Relaxed surfaces of Cd5Fe6O14 (Cmc21)

Miller indices refer to the conventional cell with roughly a = 11.6 Å, b = 11.3 Å, c = 10.4 Å. A slab's termination, or an adsorbate's site, needn't be the most stable one. Unless it was free, the lattice is the bulk crystal's, which may come from another functional.

A (110) slab (20 Cd, 24 Fe and 56 O atoms), relaxed in r2SCAN with the first 40 atoms held:
100
Lattice="10.284 0 0 0 16.1029 0 0 0 22.6361" pbc="T T F"
O 6.508 6.094 9.7
Fe 8.39 6.13 9.715
O 6.508 14.146 9.7
Fe 8.39 14.182 9.715
Cd 5.626 4.089 9.987
Cd 5.626 12.14 9.987
Fe 2.814 2.432 10.126
Fe 2.814 10.484 10.126
O 1.776 6.944 10.516
O 1.776 14.995 10.516
O 1.677 3.797 10.76
O 1.677 11.848 10.76
Cd 5.133 7.447 11.033
Cd 5.133 15.498 11.033
O 9.411 2.133 11.143
O 9.411 10.184 11.143
O 3.975 1.665 11.296
Fe 7.559 1.957 11.296
Fe 2.417 5.43 11.34
O 9.117 5.722 11.341
O 3.975 9.716 11.296
Fe 7.559 10.009 11.296
Fe 2.417 13.482 11.34
O 9.117 13.774 11.341
O 4.269 5.255 11.493
O 4.269 13.306 11.493
Cd 10.275 7.992 11.603
Cd 10.275 16.043 11.603
O 6.819 3.59 11.876
O 6.819 11.642 11.876
O 6.918 0.443 12.121
O 6.918 8.495 12.121
Fe 7.956 4.955 12.51
Fe 7.956 13.007 12.51
Cd 0.484 3.299 12.649
Cd 0.484 11.35 12.649
O 1.366 1.293 12.936
Fe 3.248 1.257 12.921
O 1.366 9.344 12.936
Fe 3.248 9.308 12.921
O 6.59 0.243 7.253
O 6.24 4.272 7.326
O 6.59 8.294 7.253
O 6.239 12.323 7.326
O 9.001 2.196 7.476
O 9.001 10.247 7.476
Cd 5.775 6.335 7.626
Cd 5.776 14.386 7.626
Fe 7.773 3.53 7.876
Fe 7.773 11.581 7.876
Cd 5.119 1.581 8.033
Cd 5.119 9.632 8.033
Fe 8.06 0.811 8.246
Fe 8.06 8.863 8.246
O 8.952 4.702 8.666
O 4.128 7.631 8.74
O 8.952 12.753 8.666
O 4.128 15.683 8.74
O 3.993 3.125 8.883
O 3.993 11.176 8.883
O 1.622 1.415 9.111
Fe 2.364 7.834 9.069
O 1.622 9.467 9.111
Fe 2.363 15.886 9.069
Cd 10.25 2.97 9.288
Cd 10.25 11.022 9.288
O 7.059 2.196 9.412
O 9.04 7.809 9.356
O 7.059 10.247 9.412
O 9.04 15.86 9.356
O 1.917 5.191 13.224
O 1.917 13.243 13.224
Cd 5.108 4.417 13.348
O 3.898 7.63 13.28
Cd 5.108 12.468 13.348
O 3.898 15.681 13.28
O 6.764 5.972 13.525
O 6.764 14.023 13.525
Fe 7.506 7.605 13.567
Fe 7.505 15.656 13.567
O 9.135 4.262 13.753
O 9.135 12.314 13.753
O 9.27 7.807 13.896
O 9.27 15.859 13.896
O 3.81 2.685 13.97
O 3.81 10.737 13.97
Fe 2.918 6.576 14.39
Fe 2.918 14.627 14.39
Cd 10.261 5.806 14.603
Cd 10.261 13.858 14.603
Fe 2.631 3.857 14.76
Fe 2.631 11.909 14.76
Cd 0.633 1.053 15.011
Cd 0.633 9.104 15.011
O 3.859 5.191 15.16
O 3.859 13.243 15.16
O 1.097 3.115 15.31
O 1.098 11.167 15.31
O 1.448 7.144 15.383
O 1.448 15.196 15.383

A (110) slab with OH added as an adsorbate (20 Cd, 24 Fe, 1 H and 57 O atoms, net moment 1 μB), relaxed in r2SCAN with the first 60 atoms held:
102
Lattice="10.284 0 0 0 16.1029 0 0 0 22.6361" pbc="T T F"
O 6.59 0.243 6.003
O 6.59 8.294 6.003
O 6.24 4.272 6.076
O 6.239 12.323 6.076
O 9.001 2.196 6.226
O 9.001 10.247 6.226
Cd 5.775 6.335 6.376
Cd 5.776 14.386 6.376
Fe 7.773 3.53 6.626
Fe 7.773 11.581 6.626
Cd 5.119 1.581 6.783
Cd 5.119 9.632 6.783
Fe 8.06 0.811 6.996
Fe 8.06 8.863 6.996
O 8.952 4.702 7.416
O 8.952 12.753 7.416
O 4.128 7.631 7.49
O 4.128 15.683 7.49
O 3.993 3.125 7.633
O 3.993 11.176 7.633
Fe 2.364 7.834 7.819
Fe 2.363 15.886 7.819
O 1.622 1.415 7.861
O 1.622 9.467 7.861
Cd 10.25 2.97 8.038
Cd 10.25 11.022 8.038
O 9.04 7.809 8.106
O 9.04 15.86 8.106
O 7.059 2.196 8.162
O 7.059 10.247 8.162
O 6.508 6.094 8.45
Fe 8.39 6.13 8.465
O 6.508 14.146 8.45
Fe 8.39 14.182 8.465
Cd 5.626 4.089 8.737
Cd 5.626 12.14 8.737
Fe 2.814 2.432 8.876
Fe 2.814 10.484 8.876
O 1.776 6.944 9.266
O 1.776 14.995 9.266
O 1.677 3.797 9.51
O 1.677 11.848 9.51
Cd 5.133 7.447 9.783
Cd 5.133 15.498 9.783
O 9.411 2.133 9.893
O 9.411 10.184 9.893
O 3.975 1.665 10.046
Fe 7.559 1.957 10.046
O 3.975 9.716 10.046
Fe 7.559 10.009 10.046
Fe 2.417 5.43 10.09
O 9.117 5.722 10.091
Fe 2.417 13.482 10.09
O 9.117 13.774 10.091
O 4.269 5.255 10.243
O 4.269 13.306 10.243
Cd 10.275 7.992 10.353
Cd 10.275 16.043 10.353
O 6.819 3.59 10.626
O 6.819 11.642 10.626
O 6.857 8.475 10.729
O 6.843 0.447 10.807
Fe 8.045 4.882 11.316
Fe 8.063 12.878 11.304
Cd 0.422 3.21 11.364
Cd 0.467 11.234 11.37
O 1.454 1.215 11.505
O 1.463 9.258 11.537
Fe 3.325 1.285 11.695
Fe 3.332 9.296 11.691
O 1.915 5.174 12.026
O 3.927 7.588 12.049
O 1.966 13.23 11.976
Cd 5.222 4.621 12.104
Cd 5.178 12.435 12.075
O 3.963 15.736 12.119
Fe 7.551 15.619 12.188
O 6.906 6.004 12.268
O 6.866 13.974 12.253
Fe 7.376 7.813 12.403
O 9.286 7.867 12.472
O 9.219 4.189 12.581
O 9.208 12.21 12.557
O 9.319 15.816 12.567
O 3.86 2.792 12.715
O 3.897 10.7 12.748
Fe 2.855 6.63 13.127
Fe 2.983 14.59 13.137
Cd 10.147 5.954 13.23
Fe 2.681 3.897 13.388
Cd 0.059 13.738 13.39
Fe 2.696 11.88 13.478
Cd 0.682 0.907 13.58
Cd 0.489 9.142 13.604
O 1.321 2.968 13.843
O 6.731 8.819 13.784
H 5.827 9.147 13.752
O 3.805 5.162 13.887
O 3.93 13.212 13.888
O 1.145 11.147 13.977
O 1.405 7.196 14.084
O 1.495 15.121 14.142

A (110) slab (20 Cd, 24 Fe and 56 O atoms), relaxed in r2SCAN with the first 60 atoms held:
100
Lattice="10.284 0 0 0 16.1029 0 0 0 22.6361" pbc="T T F"
O 6.59 0.243 6.003
O 6.59 8.294 6.003
O 6.24 4.272 6.076
O 6.239 12.323 6.076
O 9.001 2.196 6.226
O 9.001 10.247 6.226
Cd 5.775 6.335 6.376
Cd 5.776 14.386 6.376
Fe 7.773 3.53 6.626
Fe 7.773 11.581 6.626
Cd 5.119 1.581 6.783
Cd 5.119 9.632 6.783
Fe 8.06 0.811 6.996
Fe 8.06 8.863 6.996
O 8.952 4.702 7.416
O 8.952 12.753 7.416
O 4.128 7.631 7.49
O 4.128 15.683 7.49
O 3.993 3.125 7.633
O 3.993 11.176 7.633
Fe 2.364 7.834 7.819
Fe 2.363 15.886 7.819
O 1.622 1.415 7.861
O 1.622 9.467 7.861
Cd 10.25 2.97 8.038
Cd 10.25 11.022 8.038
O 9.04 7.809 8.106
O 9.04 15.86 8.106
O 7.059 2.196 8.162
O 7.059 10.247 8.162
O 6.508 6.094 8.45
Fe 8.39 6.13 8.465
O 6.508 14.146 8.45
Fe 8.39 14.182 8.465
Cd 5.626 4.089 8.737
Cd 5.626 12.14 8.737
Fe 2.814 2.432 8.876
Fe 2.814 10.484 8.876
O 1.776 6.944 9.266
O 1.776 14.995 9.266
O 1.677 3.797 9.51
O 1.677 11.848 9.51
Cd 5.133 7.447 9.783
Cd 5.133 15.498 9.783
O 9.411 2.133 9.893
O 9.411 10.184 9.893
O 3.975 1.665 10.046
Fe 7.559 1.957 10.046
O 3.975 9.716 10.046
Fe 7.559 10.009 10.046
Fe 2.417 5.43 10.09
O 9.117 5.722 10.091
Fe 2.417 13.482 10.09
O 9.117 13.774 10.091
O 4.269 5.255 10.243
O 4.269 13.306 10.243
Cd 10.275 7.992 10.353
Cd 10.275 16.043 10.353
O 6.819 3.59 10.626
O 6.819 11.642 10.626
O 6.85 0.445 10.803
O 6.847 8.498 10.802
Fe 8.063 4.832 11.304
Fe 8.065 12.881 11.304
Cd 0.483 3.166 11.411
Cd 0.485 11.218 11.408
O 1.456 1.168 11.536
O 1.457 9.223 11.535
Fe 3.343 1.246 11.698
Fe 3.345 9.297 11.698
O 1.948 5.185 11.976
O 1.949 13.234 11.976
Cd 5.153 4.456 12.089
O 3.997 7.623 12.079
Cd 5.154 12.508 12.091
O 3.998 15.675 12.079
Fe 7.526 7.594 12.213
Fe 7.525 15.644 12.216
O 6.875 5.928 12.262
O 6.878 13.977 12.262
O 9.211 4.173 12.561
O 9.291 7.799 12.579
O 9.215 12.223 12.561
O 9.291 15.846 12.582
O 3.875 2.697 12.71
O 3.879 10.747 12.712
Fe 2.966 6.566 13.139
Fe 2.968 14.618 13.14
Cd 0.019 5.789 13.314
Cd 0.022 13.837 13.318
Fe 2.672 3.855 13.472
Fe 2.676 11.905 13.472
Cd 0.687 0.996 13.663
Cd 0.688 9.05 13.663
O 3.896 5.18 13.914
O 3.898 13.233 13.914
O 1.152 3.039 13.954
O 1.157 11.091 13.964
O 1.476 7.116 14.118
O 1.478 15.167 14.121

A (110) slab (20 Cd, 24 Fe and 56 O atoms), relaxed in HSE06+D4 with the first 60 atoms held:
100
Lattice="10.284 0 0 0 16.1029 0 0 0 22.6361" pbc="T T F"
O 6.59 0.243 6.003
O 6.59 8.294 6.003
O 6.24 4.272 6.076
O 6.239 12.323 6.076
O 9.001 2.196 6.226
O 9.001 10.247 6.226
Cd 5.775 6.335 6.376
Cd 5.776 14.386 6.376
Fe 7.773 3.53 6.626
Fe 7.773 11.581 6.626
Cd 5.119 1.581 6.783
Cd 5.119 9.632 6.783
Fe 8.06 0.811 6.996
Fe 8.06 8.863 6.996
O 8.952 4.702 7.416
O 8.952 12.753 7.416
O 4.128 7.631 7.49
O 4.128 15.683 7.49
O 3.993 3.125 7.633
O 3.993 11.176 7.633
Fe 2.364 7.834 7.819
Fe 2.363 15.886 7.819
O 1.622 1.415 7.861
O 1.622 9.467 7.861
Cd 10.25 2.97 8.038
Cd 10.25 11.022 8.038
O 9.04 7.809 8.106
O 9.04 15.86 8.106
O 7.059 2.196 8.162
O 7.059 10.247 8.162
O 6.508 6.094 8.45
Fe 8.39 6.13 8.465
O 6.508 14.146 8.45
Fe 8.39 14.182 8.465
Cd 5.626 4.089 8.737
Cd 5.626 12.14 8.737
Fe 2.814 2.432 8.876
Fe 2.814 10.484 8.876
O 1.776 6.944 9.266
O 1.776 14.995 9.266
O 1.677 3.797 9.51
O 1.677 11.848 9.51
Cd 5.133 7.447 9.783
Cd 5.133 15.498 9.783
O 9.411 2.133 9.893
O 9.411 10.184 9.893
O 3.975 1.665 10.046
Fe 7.559 1.957 10.046
O 3.975 9.716 10.046
Fe 7.559 10.009 10.046
Fe 2.417 5.43 10.09
O 9.117 5.722 10.091
Fe 2.417 13.482 10.09
O 9.117 13.774 10.091
O 4.269 5.255 10.243
O 4.269 13.306 10.243
Cd 10.275 7.992 10.353
Cd 10.275 16.043 10.353
O 6.819 3.59 10.626
O 6.819 11.642 10.626
O 6.838 0.447 10.798
O 6.839 8.498 10.798
Fe 8.08 4.809 11.298
Fe 8.08 12.861 11.298
Cd 0.486 3.161 11.381
Cd 0.486 11.212 11.381
O 1.451 1.174 11.527
O 1.451 9.226 11.527
Fe 3.335 1.251 11.69
Fe 3.335 9.303 11.691
O 1.953 5.191 11.971
O 1.953 13.243 11.971
Cd 5.156 4.457 12.081
O 3.991 7.629 12.072
Cd 5.156 12.508 12.081
O 3.991 15.68 12.072
Fe 7.519 7.576 12.194
Fe 7.518 15.629 12.195
O 6.884 5.912 12.259
O 6.883 13.964 12.259
O 9.243 4.166 12.543
O 9.242 12.218 12.543
O 9.269 7.806 12.563
O 9.268 15.858 12.563
O 3.908 2.694 12.698
O 3.908 10.745 12.697
Fe 2.96 6.561 13.119
Fe 2.959 14.613 13.119
Cd 0.016 5.791 13.292
Cd 0.016 13.843 13.292
Fe 2.686 3.827 13.46
Fe 2.685 11.879 13.46
Cd 0.681 0.997 13.651
Cd 0.681 9.048 13.651
O 3.887 5.182 13.9
O 3.887 13.234 13.9
O 1.178 3.017 13.961
O 1.177 11.068 13.96
O 1.463 7.118 14.082
O 1.463 15.169 14.082

A (110) slab with OH added as an adsorbate (20 Cd, 24 Fe, 1 H and 57 O atoms, net moment 1 μB), relaxed in HSE06+D4 with the first 60 atoms held:
102
Lattice="10.284 0 0 0 16.1029 0 0 0 22.6361" pbc="T T F"
O 6.59 0.243 6.003
O 6.59 8.294 6.003
O 6.24 4.272 6.076
O 6.239 12.323 6.076
O 9.001 2.196 6.226
O 9.001 10.247 6.226
Cd 5.775 6.335 6.376
Cd 5.776 14.386 6.376
Fe 7.773 3.53 6.626
Fe 7.773 11.581 6.626
Cd 5.119 1.581 6.783
Cd 5.119 9.632 6.783
Fe 8.06 0.811 6.996
Fe 8.06 8.863 6.996
O 8.952 4.702 7.416
O 8.952 12.753 7.416
O 4.128 7.631 7.49
O 4.128 15.683 7.49
O 3.993 3.125 7.633
O 3.993 11.176 7.633
Fe 2.364 7.834 7.819
Fe 2.363 15.886 7.819
O 1.622 1.415 7.861
O 1.622 9.467 7.861
Cd 10.25 2.97 8.038
Cd 10.25 11.022 8.038
O 9.04 7.809 8.106
O 9.04 15.86 8.106
O 7.059 2.196 8.162
O 7.059 10.247 8.162
O 6.508 6.094 8.45
Fe 8.39 6.13 8.465
O 6.508 14.146 8.45
Fe 8.39 14.182 8.465
Cd 5.626 4.089 8.737
Cd 5.626 12.14 8.737
Fe 2.814 2.432 8.876
Fe 2.814 10.484 8.876
O 1.776 6.944 9.266
O 1.776 14.995 9.266
O 1.677 3.797 9.51
O 1.677 11.848 9.51
Cd 5.133 7.447 9.783
Cd 5.133 15.498 9.783
O 9.411 2.133 9.893
O 9.411 10.184 9.893
O 3.975 1.665 10.046
Fe 7.559 1.957 10.046
O 3.975 9.716 10.046
Fe 7.559 10.009 10.046
Fe 2.417 5.43 10.09
O 9.117 5.722 10.091
Fe 2.417 13.482 10.09
O 9.117 13.774 10.091
O 4.269 5.255 10.243
O 4.269 13.306 10.243
Cd 10.275 7.992 10.353
Cd 10.275 16.043 10.353
O 6.819 3.59 10.626
O 6.819 11.642 10.626
O 6.856 0.418 10.712
O 6.832 8.499 10.802
Cd 0.474 3.174 11.342
Fe 8.083 4.802 11.299
Cd 0.417 11.267 11.33
Fe 8.052 12.93 11.313
O 1.46 1.213 11.528
O 1.441 9.276 11.496
Fe 3.324 1.247 11.684
Fe 3.308 9.335 11.683
O 1.973 5.188 11.97
O 1.921 13.219 12.02
O 3.905 15.634 12.036
Cd 5.182 4.381 12.064
O 3.958 7.692 12.12
Cd 5.228 12.679 12.087
Fe 7.544 7.553 12.168
O 6.88 5.909 12.251
O 6.908 14.044 12.27
Fe 7.383 15.859 12.388
O 9.29 15.909 12.446
O 9.24 4.15 12.54
O 9.294 7.791 12.546
O 9.241 12.24 12.563
O 3.942 2.635 12.742
O 3.873 10.847 12.707
Fe 2.978 6.529 13.12
Fe 2.841 14.674 13.113
Cd 10.136 14.009 13.219
Cd 0.065 5.673 13.377
Fe 2.692 11.934 13.372
Fe 2.716 3.789 13.472
Cd 0.48 1.084 13.588
Cd 0.667 8.954 13.555
H 5.887 1.141 13.748
O 6.779 0.789 13.76
O 1.361 10.998 13.843
O 3.922 5.156 13.875
O 3.796 13.201 13.871
O 1.17 3.064 13.973
O 1.476 7.07 14.103
O 1.392 15.244 14.058
